Relaxed surfaces of TaN (P-62m)

Miller indices refer to the conventional cell with roughly a = 5.2 Å, c = 2.9 Å. A slab's termination, or an adsorbate's site, needn't be the most stable one. Unless it was free, the lattice is the bulk crystal's, which may come from another functional.

A (10-11) slab with O added as an adsorbate (N36OTa36), relaxed in r2SCAN with the first 36 atoms held:
73
Lattice="7.802 5.3618 0 -7.802 5.3618 0 0 0 24.1472" pbc="T T F"
N -0.983 3.158 6.308
N 4.219 3.158 6.308
N 1.618 8.52 6.308
Ta -5.237 4.793 6.867
Ta -0.036 4.793 6.867
Ta 5.165 4.793 6.867
N 2.007 1.528 7.137
N -0.594 6.89 7.137
N 4.607 6.89 7.137
Ta 0.001 1.674 7.192
Ta -2.6 7.036 7.192
Ta 2.602 7.036 7.192
Ta -2.631 3.552 7.517
Ta 2.571 3.552 7.517
Ta -0.03 8.914 7.517
N -3.602 5.491 8.12
N 1.599 5.491 8.12
N 6.801 5.491 8.12
N -6.216 4.625 8.663
N -1.015 4.625 8.663
N 4.186 4.625 8.663
Ta -5.196 6.468 9.19
Ta 0.005 6.468 9.19
Ta 5.207 6.468 9.19
Ta 0.017 3.145 9.601
N -3.152 3.158 9.598
N 2.049 3.158 9.598
Ta -2.583 8.506 9.601
N -0.551 8.52 9.598
Ta 2.618 8.506 9.601
Ta -2.599 5.202 10.001
Ta 2.602 5.202 10.001
Ta 0.001 10.564 10.001
N -1.016 1.671 10.562
N -3.616 7.033 10.562
N 1.585 7.033 10.562
N -6.217 6.218 11.089
N -1.012 6.212 11.087
N 4.183 6.216 11.081
Ta -2.603 2.681 11.646
Ta 0.003 8.046 11.638
Ta 2.602 2.69 11.652
Ta -5.182 4.743 12.046
N -3.149 4.731 12.041
Ta 5.218 4.749 12.042
Ta 0.016 4.738 12.06
N 2.05 4.723 12.067
N -0.548 10.101 12.052
Ta 0 1.431 12.46
Ta -2.601 6.791 12.45
Ta 2.605 6.764 12.461
N -1.029 3.248 12.988
N 4.181 3.28 12.999
N 1.582 8.616 12.987
N 1.621 2.375 13.542
N -1.004 7.768 13.491
N 4.189 7.764 13.525
Ta -2.614 4.34 14.116
Ta -0.032 9.704 14.125
Ta 2.606 4.3 14.187
Ta -5.17 6.161 14.428
Ta -0.017 6.245 14.441
Ta 5.206 6.218 14.446
N -0.599 1.003 14.5
N 2.002 6.341 14.516
N -3.177 6.368 14.503
Ta 0.012 3.077 14.85
Ta 2.559 8.443 14.776
Ta -2.569 8.468 14.779
N -6.176 4.715 15.337
N -0.988 4.759 15.294
N 4.285 4.726 15.362
O 1.574 3.618 15.799
